Relaxed surfaces of ZnSeO4 (Pnma)

Miller indices refer to the conventional cell with roughly a = 9.0 Å, b = 6.8 Å, c = 4.9 Å. A slab's termination, or an adsorbate's site, needn't be the most stable one. Unless it was free, the lattice is the bulk crystal's, which may come from another functional.

A (011) slab (48 O, 12 Se and 12 Zn atoms), relaxed in r2SCAN+rVV10 with the first 30 atoms held:
72
Lattice="8.254 0 0 0 9.027 0 0 0 26.1049" pbc="T T F"
O 2.197 5.644 10.904
O 6.324 7.896 10.904
Zn 0 0 11.086
Zn 4.127 4.513 11.086
O 1.93 1.131 11.268
O 6.057 3.383 11.268
O 7.986 5.64 11.928
O 3.859 7.901 11.928
Se 1.266 6.148 12.175
Se 5.393 7.392 12.175
O 5.277 5.729 12.335
O 1.15 7.811 12.335
O 7.537 1.126 12.543
O 3.41 3.387 12.543
Zn 2.688 0 13.052
Zn 6.815 4.513 13.052
O 1.966 5.64 13.562
O 6.093 7.901 13.562
O 4.226 1.216 13.77
O 0.099 3.298 13.77
Se 8.236 1.635 13.93
Se 4.11 2.879 13.93
O 1.516 1.126 14.177
O 5.643 3.387 14.177
O 7.572 5.644 14.837
O 3.445 7.896 14.837
Zn 5.376 0 15.019
Zn 1.249 4.513 15.019
O 7.306 1.131 15.201
O 3.179 3.383 15.201
O 4.974 5.741 6.888
O 0.799 7.737 6.957
O 6.593 7.945 7.977
O 2.545 5.644 8.084
Zn 2.223 8.426 8.074
Se 4.145 6.079 8.195
Se 8.054 7.265 8.193
O 7.967 5.653 8.421
O 3.976 7.813 8.416
O 2.125 1.262 8.548
O 6.073 3.232 8.548
Zn 1.292 4.706 9.281
Zn 5.508 8.897 9.312
O 0.65 7.913 9.516
O 4.814 5.663 9.642
O 7.036 1.154 9.888
Se 6.852 2.845 9.885
O 2.891 3.364 9.876
Se 2.8 1.718 9.981
O 0.184 3.313 10.041
O 4.334 1.18 10.156
O 5.169 5.693 15.949
Se 6.702 6.232 16.124
O 1.065 7.826 16.064
O 2.467 5.668 16.217
Se 2.651 7.359 16.22
O 6.612 7.878 16.229
O 4.688 1.15 16.463
O 0.599 3.399 16.589
Zn 8.211 0.192 16.824
Zn 3.995 4.384 16.793
O 7.377 5.776 17.556
O 3.43 7.746 17.557
O 1.536 1.139 17.684
O 5.527 3.299 17.689
Se 5.358 1.565 17.909
Se 1.448 2.752 17.911
O 6.957 1.131 18.021
Zn 7.28 3.912 18.031
O 2.909 3.432 18.128
O 0.45 3.224 19.148
O 4.529 1.228 19.217

A (110) slab (32 O, 8 Se and 8 Zn atoms), relaxed in r2SCAN+rVV10 with the first 24 atoms held:
48
Lattice="4.8741 0 0 0 11.2186 0 0 0 25.5491" pbc="T T F"
O 4.036 4.371 10.539
O 2.766 1.665 10.816
O 3.881 7.342 10.766
O 3.275 10.314 10.992
Se 2.305 6.937 11.065
Zn 2.437 3.632 11.435
Zn 0 9.241 11.435
Se 2.569 0.327 11.804
O 1.599 8.168 11.877
O 2.108 5.599 12.053
O 0.993 11.14 12.103
O 0.838 2.893 12.33
O 3.275 0.739 13.219
O 3.43 3.711 13.446
O 4.545 9.252 13.496
Se 0.132 3.305 13.745
O 4.036 6.683 13.672
Zn 0 0 14.115
Zn 2.437 5.609 14.115
Se 4.742 7.913 14.484
O 0.838 4.536 14.557
O 0.329 1.967 14.733
O 1.444 7.508 14.783
O 1.599 10.48 15.01
O 1.029 9.805 6.847
O 3.694 10.931 7.979
O 4.557 5.397 8.146
Se 0.362 10.378 8.175
O 3.982 2.805 8.257
Zn 2.893 1.281 8.819
O 1.146 0.366 9.009
Zn 4.799 7.129 8.966
Se 4.728 4.02 9.086
O 0.252 9.063 9.296
O 1.415 3.62 9.391
O 1.722 6.581 9.588
O 4.159 8.27 15.961
O 3.852 0.012 16.158
O 2.689 5.788 16.253
O 3.583 3.266 16.54
Se 2.291 10.83 16.464
Zn 2.362 7.722 16.583
Zn 0.456 2.351 16.73
O 1.545 0.826 17.292
Se 2.799 4.472 17.374
O 2.12 9.453 17.403
O 1.257 3.92 17.571
O 3.466 5.045 18.702

A (021) slab (64 O, 16 Se and 16 Zn atoms), relaxed in r2SCAN+rVV10 with the first 44 atoms held:
96
Lattice="9.027 0 0 0 11.8068 0 0 0 26.7949" pbc="T T F"
O 3.387 1.029 11.095
O 3.298 4.559 11.149
Zn 0 1.879 11.335
Se 1.635 4.722 11.261
Zn 0 7.782 11.335
Se 7.392 10.843 11.409
O 5.729 11.006 11.521
O 5.64 2.73 11.575
O 5.644 5.65 11.895
O 1.126 3.358 12.005
O 5.64 8.315 12.04
O 1.131 6.023 12.15
O 1.216 0.668 12.524
O 1.126 8.944 12.47
Se 2.879 0.831 12.636
Zn 4.513 3.891 12.71
Zn 4.513 9.795 12.71
Se 6.148 6.952 12.784
O 7.811 7.115 12.896
O 7.901 10.645 12.95
O 7.896 1.759 13.27
O 7.901 4.424 13.415
O 3.387 11.274 13.38
O 3.383 2.132 13.525
O 3.387 5.053 13.845
O 3.298 8.583 13.899
Se 1.635 8.746 14.011
Zn 0 0 14.085
Zn 0 5.903 14.085
Se 7.392 3.06 14.159
O 5.729 3.223 14.271
O 5.64 6.754 14.325
O 5.644 9.675 14.645
O 5.64 0.533 14.79
O 1.126 7.383 14.755
O 1.131 10.047 14.9
O 1.126 1.162 15.22
O 1.216 4.692 15.274
Se 2.879 4.855 15.386
Zn 4.513 2.012 15.46
Zn 4.513 7.916 15.46
Se 6.148 10.976 15.534
O 7.811 11.139 15.646
O 7.901 2.863 15.7
O 0.599 2.226 7.404
O 8.054 5.386 7.805
O 8.091 8.089 7.906
O 3.264 8.792 7.932
O 2.729 0.477 8.044
O 0.184 11.452 8.084
Se 1.173 0.964 8.327
Zn 8.908 3.759 8.56
Se 7.514 6.717 8.631
O 5.871 6.781 8.655
Zn 8.945 9.662 8.769
O 5.493 1.357 9.204
O 5.31 4.054 9.215
Se 2.956 8.659 9.491
Zn 3.994 0.024 9.579
O 1.129 4.823 9.699
O 1.192 1.634 9.816
O 1.281 8.649 9.765
O 7.638 2.901 9.872
Se 5.957 2.743 9.965
Zn 4.744 5.818 10.017
O 7.996 6.596 10.207
O 3.433 7.284 10.276
O 3.559 9.991 10.34
O 7.867 9.513 10.506
O 7.985 0.336 10.639
O 3.471 3.555 16.156
O 3.354 6.185 16.289
O 8.073 5.707 16.455
O 7.946 8.414 16.519
O 3.483 9.102 16.588
Se 1.443 1.148 16.83
Zn 0.23 9.88 16.778
O 3.124 0.99 16.923
O 5.705 2.257 16.979
O 5.794 7.049 17.03
O 5.642 10.875 17.096
Zn 8.508 3.867 17.216
Se 7.47 7.039 17.304
O 0.98 2.534 17.591
O 0.797 11.644 17.58
Zn 4.431 6.036 18.026
O 1.357 8.917 18.14
Zn 4.394 0.133 18.235
Se 3.001 8.981 18.164
Se 5.687 2.927 18.468
O 4.698 4.246 18.711
O 7.242 3.415 18.751
O 7.778 6.906 18.863
O 3.577 7.609 18.889
O 3.54 10.312 18.99
O 5.113 1.665 19.391

A (111) slab (48 O, 12 Se and 12 Zn atoms), relaxed in r2SCAN+rVV10 with the first 28 atoms held:
72
Lattice="8.254 0 0 2.8783 9.8468 0 0 0 24.7931" pbc="T T F"
O 3.596 1.121 10.611
Zn 8.444 2.357 10.594
O 5.039 3.593 10.576
Zn 9.884 7.28 10.594
O 7.953 8.39 10.878
O 9.166 5.666 11.479
O 1.729 3.185 11.737
O 0.948 0.607 11.778
O 5.489 7.976 11.816
O 7.273 2.94 12.074
Se 5.739 3.505 12.051
O 2.779 7.896 12.224
Se 7.023 8.344 12.246
Zn 2.878 1.571 12.397
Zn 4.317 6.495 12.397
Se 1.612 4.646 12.548
O 5.856 5.094 12.569
O 6.738 0.202 12.719
Se 2.896 9.484 12.743
O 4.809 2.535 13.015
O 3.146 5.013 12.978
O 6.906 9.805 13.056
O 7.723 7.324 13.314
O 8.935 4.6 13.915
Zn 5.566 0.786 14.2
O 2.161 2.022 14.182
Zn 7.005 5.709 14.2
O 3.596 9.396 14.217
O 7.815 0.175 7.239
O 7.284 4.806 7.353
O 3.754 7.147 7.711
O 3.857 2.032 8.073
O 1.733 4.518 8.08
Zn 3.877 9.014 8.098
O 8.215 9.417 8.112
O 4.462 4.641 8.167
Se 8.506 4.994 8.436
Se 6.787 0.163 8.532
O 5.653 9.411 8.632
Zn 6.013 3.597 8.775
Se 4.357 6.114 8.851
O 8.627 6.626 8.939
Zn 7.129 7.995 9.025
Se 2.947 1.23 9.109
O 1.343 1.641 9.132
O 6.701 1.661 9.234
O 5.871 6.556 9.333
O 10.489 9.009 9.606
O 7.81 4.077 9.694
O 3.43 6.228 10.232
O 5.144 6.802 14.542
O 6.363 4.039 15.058
O 7.143 1.534 15.343
O 2.682 6.339 15.462
O 9.16 8.888 15.642
O 4.144 1.01 15.694
Se 2.778 1.986 15.686
Zn 1.464 4.837 15.825
O 8.215 6.309 15.893
Se 4.222 6.673 15.942
Zn 10.996 9.723 15.948
Se 6.991 3.03 16.206
O 3.013 3.489 16.251
O 4.111 8.295 16.538
O 8.552 3.448 16.569
O 1.795 1.009 16.656
Se 8.618 7.709 16.721
Zn 5.815 9.249 16.717
O 4.888 5.772 17.067
O 7.194 8.238 17.394
O 6.088 2.784 17.491
O 9.709 7.447 17.854

A (100) slab (32 O, 8 Se and 8 Zn atoms), relaxed in r2SCAN+rVV10:
48
Lattice="4.8741 0 0 0 6.6611 0 0 0 34.0762" pbc="T T F"
O 2.425 4.981 6.925
Se 2.618 4.981 8.495
O 3.38 3.601 9.061
O 3.38 6.362 9.061
O 1.113 4.981 9.291
Zn 0 3.482 10.228
Zn 0.001 6.48 10.228
O 1.589 0.284 11.257
O 3.897 1.651 11.255
O 1.589 3.018 11.256
O 4.474 4.982 11.548
Se 2.32 1.651 11.772
Se 4.766 4.981 13.186
O 2.152 1.651 13.444
O 1.493 4.981 13.605
O 4.096 3.588 13.71
O 4.096 6.375 13.71
Zn 2.449 0.005 14.738
Zn 2.449 3.297 14.738
O 0.879 0.274 15.888
O 3.457 1.651 15.867
O 0.879 3.028 15.888
O 2.766 4.982 15.968
Se 0.154 1.651 16.391
Se 2.592 4.982 17.628
O 0.328 1.651 18.051
O 3.317 3.604 18.131
O 3.317 6.359 18.131
O 1.021 4.982 18.152
Zn 0.013 3.336 19.281
Zn 0.013 6.627 19.281
O 1.66 0.257 20.309
O 1.66 3.045 20.309
O 3.931 1.651 20.416
O 4.588 4.982 20.576
Se 2.329 1.651 20.833
Se 4.754 4.981 22.247
O 2.035 1.651 22.47
O 4.022 3.614 22.763
O 1.456 4.982 22.765
O 4.021 6.348 22.763
Zn 2.432 0.151 23.79
Zn 2.433 3.15 23.791
O 3.544 1.65 24.729
O 0.938 0.27 24.957
O 0.938 3.031 24.957
Se 0.176 1.65 25.523
O 4.858 1.651 27.094

A (100) slab (32 O, 8 Se and 8 Zn atoms), relaxed in r2SCAN+rVV10:
48
Lattice="4.8741 0 0 0 6.6611 0 0 0 31.994" pbc="T T F"
O 1.716 2.844 7.85
Zn 4.693 3.135 7.988
O 1.63 0.08 8.068
O 3.903 1.475 8.123
O 4.596 5.006 8.222
Se 2.294 1.441 8.547
Se 4.773 5.115 9.87
O 2.052 1.671 10.211
O 4.075 3.681 10.35
O 1.467 5.058 10.397
O 4.063 6.47 10.415
Zn 2.463 3.346 11.448
Zn 2.416 0.051 11.498
O 0.837 0.318 12.645
O 3.438 1.723 12.591
O 0.863 3.081 12.587
O 2.779 5.031 12.697
Se 0.136 1.716 13.117
Se 2.574 5.041 14.357
O 0.318 1.733 14.78
O 3.278 3.663 14.884
O 0.997 5.041 14.86
O 3.276 6.431 14.859
Zn 4.855 0.072 16.003
Zn 0.02 3.402 15.991
O 1.596 0.333 17.11
O 3.877 1.71 17.134
O 1.598 3.1 17.135
O 4.556 5.064 17.214
Se 2.301 1.71 17.637
Se 4.738 5.047 18.877
O 2.095 1.701 19.297
O 4.037 3.649 19.349
O 1.436 5.054 19.403
O 4.011 6.411 19.407
Zn 2.412 0.016 20.546
Zn 2.459 3.382 20.496
O 0.799 0.351 21.644
O 3.407 1.727 21.597
O 0.811 3.139 21.579
O 2.823 5.001 21.783
Se 0.101 1.785 22.124
Se 2.581 4.771 23.447
O 0.279 1.675 23.772
O 3.244 3.41 23.926
O 0.971 4.805 23.871
Zn 0.181 6.465 24.006
O 3.158 6.175 24.144

A (011) slab (80 O, 20 Se and 20 Zn atoms), relaxed in r2SCAN+rVV10 with the first 46 atoms held:
120
Lattice="8.254 0 0 0 9.027 0 0 0 33.972" pbc="T T F"
O 1.966 5.64 13.562
O 6.093 7.901 13.562
O 4.226 1.216 13.77
O 0.099 3.298 13.77
Se 8.236 1.635 13.93
Se 4.11 2.879 13.93
O 1.516 1.126 14.177
O 5.643 3.387 14.177
O 7.572 5.644 14.837
O 3.445 7.896 14.837
Zn 5.376 0 15.019
Zn 1.249 4.513 15.019
O 7.306 1.131 15.201
O 3.179 3.383 15.201
O 5.108 5.64 15.862
O 0.981 7.901 15.862
Se 6.642 6.148 16.109
Se 2.515 7.392 16.109
O 2.398 5.729 16.268
O 6.525 7.811 16.268
O 4.658 1.126 16.476
O 0.531 3.387 16.476
Zn 8.063 0 16.986
Zn 3.937 4.513 16.986
O 7.342 5.64 17.496
O 3.215 7.901 17.496
O 1.348 1.216 17.704
O 5.475 3.298 17.704
Se 5.358 1.635 17.863
Se 1.231 2.879 17.863
O 6.892 1.126 18.11
O 2.765 3.387 18.11
O 4.694 5.644 18.771
O 0.567 7.896 18.771
Zn 2.497 0 18.953
Zn 6.624 4.513 18.953
O 4.428 1.131 19.135
O 0.301 3.383 19.135
O 2.23 5.64 19.795
O 6.357 7.901 19.795
Se 3.763 6.148 20.042
Se 7.89 7.392 20.042
O 7.774 5.729 20.202
O 3.647 7.811 20.202
O 1.78 1.126 20.41
O 5.907 3.387 20.41
O 4.937 5.762 6.865
O 0.753 7.723 6.938
O 6.559 7.953 7.996
Zn 2.188 8.445 8.027
O 2.518 5.629 8.071
Se 4.109 6.083 8.177
Se 8.023 7.275 8.196
O 3.93 7.811 8.416
O 2.161 1.3 8.456
O 6.058 3.224 8.484
O 7.944 5.669 8.467
Zn 1.287 4.768 9.347
Zn 5.453 8.817 9.387
O 0.643 7.956 9.484
O 4.8 5.673 9.617
Se 6.864 2.824 9.799
O 6.995 1.139 9.865
Se 2.787 1.731 9.918
O 0.196 3.27 9.947
O 2.877 3.382 9.878
O 4.324 1.21 10.124
O 2.171 5.748 10.915
O 6.329 7.809 10.932
Zn 0.014 0.067 11.027
Zn 4.266 4.405 11.005
O 1.885 1.103 11.159
O 6.091 3.405 11.189
O 7.988 5.614 11.918
O 3.874 7.937 11.918
Se 1.241 6.183 12.205
Se 5.376 7.347 12.21
O 5.238 5.698 12.374
O 1.107 7.843 12.353
O 7.537 1.126 12.547
O 3.429 3.392 12.533
Zn 6.814 4.416 12.958
Zn 2.685 9.012 13.081
Zn 1.061 4.498 20.891
Zn 5.186 8.929 21.014
O 4.463 5.639 21.425
O 0.317 7.906 21.439
O 6.762 1.184 21.598
O 2.639 3.33 21.619
Se 2.505 1.669 21.767
Se 6.624 2.833 21.762
O 4.012 1.1 22.054
O 8.126 3.423 22.054
O 1.861 5.616 22.813
O 5.909 7.919 22.783
Zn 3.732 4.58 22.945
O 5.671 3.295 23.04
Zn 7.734 8.918 22.967
O 1.575 1.235 23.057
O 7.676 5.723 23.848
O 3.55 7.784 24.025
O 5.005 5.653 24.107
Se 0.959 6.244 24.054
O 0.869 7.896 24.094
Se 5.136 7.338 24.173
O 7.2 1.16 24.355
O 3.103 3.443 24.487
Zn 2.459 0.254 24.625
Zn 6.547 4.303 24.585
O 4.055 1.156 25.505
O 1.585 5.813 25.516
O 5.942 7.737 25.488
O 8.07 3.298 25.556
Se 7.891 1.569 25.795
Se 3.977 2.762 25.776
O 1.228 1.115 25.901
Zn 1.558 3.931 25.945
O 5.441 3.439 25.976
O 2.993 3.209 27.034
O 7.063 1.249 27.107

A (021) slab (96 O, 24 Se and 24 Zn atoms), relaxed in r2SCAN+rVV10 with the first 52 atoms held:
144
Lattice="9.027 0 0 0 11.8068 0 0 0 32.2947" pbc="T T F"
O 7.896 1.759 13.27
O 7.901 4.424 13.415
O 3.387 11.274 13.38
O 3.383 2.132 13.525
O 3.387 5.053 13.845
O 3.298 8.583 13.899
Se 1.635 8.746 14.011
Zn 0 0 14.085
Zn 0 5.903 14.085
Se 7.392 3.06 14.159
O 5.729 3.223 14.271
O 5.64 6.754 14.325
O 5.644 9.675 14.645
O 5.64 0.533 14.79
O 1.126 7.383 14.755
O 1.131 10.047 14.9
O 1.126 1.162 15.22
O 1.216 4.692 15.274
Se 2.879 4.855 15.386
Zn 4.513 2.012 15.46
Zn 4.513 7.916 15.46
Se 6.148 10.976 15.534
O 7.811 11.139 15.646
O 7.901 2.863 15.7
O 7.896 5.784 16.02
O 3.387 3.491 16.13
O 7.901 8.448 16.165
O 3.383 6.156 16.275
O 3.298 0.801 16.649
O 3.387 9.077 16.595
Se 1.635 0.964 16.76
Zn 0 4.024 16.835
Zn 0 9.928 16.835
Se 7.392 7.085 16.909
O 5.729 7.248 17.02
O 5.64 10.778 17.075
O 5.644 1.892 17.395
O 5.64 4.557 17.54
O 1.126 11.407 17.505
O 1.131 2.265 17.65
O 1.126 5.186 17.97
O 1.216 8.717 18.024
Se 2.879 8.879 18.135
Zn 4.513 0.133 18.21
Zn 4.513 6.037 18.21
Se 6.148 3.194 18.284
O 7.811 3.357 18.395
O 7.901 6.887 18.45
O 7.896 9.808 18.77
O 7.901 0.666 18.915
O 3.387 7.516 18.88
O 3.383 10.181 19.025
O 0.495 2.275 7.494
O 7.982 5.455 7.759
O 3.195 8.767 7.828
O 8.041 8.155 7.886
O 2.612 0.547 8.013
O 0.07 11.489 8.066
Se 1.057 0.986 8.376
Zn 8.797 3.841 8.521
Se 7.484 6.783 8.62
O 5.844 6.862 8.696
Zn 8.849 9.723 8.795
O 5.415 1.425 9.179
O 5.312 4.126 9.237
Se 2.922 8.717 9.397
Zn 3.853 0.137 9.527
O 1.183 4.752 9.582
O 1.245 8.707 9.708
O 7.615 2.909 9.845
O 1.114 1.491 9.924
Se 5.928 2.786 9.949
Zn 4.747 5.912 10.069
O 8.041 6.623 10.166
O 3.396 7.367 10.229
O 3.504 10.08 10.19
O 7.822 9.532 10.536
O 7.847 0.356 10.722
O 3.305 4.627 11.133
O 3.461 1.104 11.157
Se 1.64 4.7 11.157
Zn 0.173 7.753 11.252
Zn 8.86 1.926 11.394
Se 7.3 10.823 11.464
O 5.661 10.938 11.505
O 5.68 2.744 11.572
O 5.685 5.649 11.889
O 1.086 3.386 11.961
O 1.133 6.032 12.008
O 5.578 8.284 12.038
O 1.138 8.959 12.467
O 1.21 0.664 12.564
Se 2.864 0.831 12.642
Zn 4.448 3.822 12.681
Se 6.172 6.96 12.792
Zn 4.588 9.837 12.786
O 7.827 7.131 12.888
O 7.864 10.618 12.99
O 3.35 1.322 19.305
O 3.313 4.809 19.407
Zn 0.075 2.102 19.508
Se 1.658 4.98 19.502
Zn 8.961 8.118 19.614
Se 7.377 11.109 19.652
O 5.724 11.276 19.731
O 5.652 2.981 19.828
O 1.065 3.656 20.257
O 5.647 5.908 20.286
O 5.599 8.553 20.334
O 1.172 6.291 20.405
O 1.166 9.196 20.722
O 1.148 1.002 20.789
Se 2.786 1.117 20.831
Zn 4.347 10.014 20.901
Zn 4.686 4.187 21.043
Se 6.153 7.24 21.138
O 7.975 10.836 21.137
O 7.819 7.313 21.162
O 3.333 11.584 21.573
O 3.309 2.408 21.759
O 8.018 1.86 22.104
O 7.91 4.573 22.066
O 3.527 5.317 22.128
Zn 0.233 6.028 22.225
Se 1.415 9.154 22.346
O 3.101 9.031 22.449
O 5.628 10.449 22.371
O 5.759 3.233 22.586
O 5.697 7.188 22.713
Zn 8.366 11.803 22.767
Se 7.436 3.223 22.897
O 0.798 7.814 23.058
O 0.902 10.514 23.116
Zn 4.335 2.217 23.5
O 1.331 5.078 23.599
Se 2.97 5.157 23.674
Zn 4.283 8.098 23.774
Se 5.57 10.954 23.919
O 4.584 0.451 24.229
O 7.126 11.393 24.282
O 3.528 3.785 24.409
O 7.709 3.173 24.467
O 3.468 6.485 24.536
O 5.008 9.665 24.801
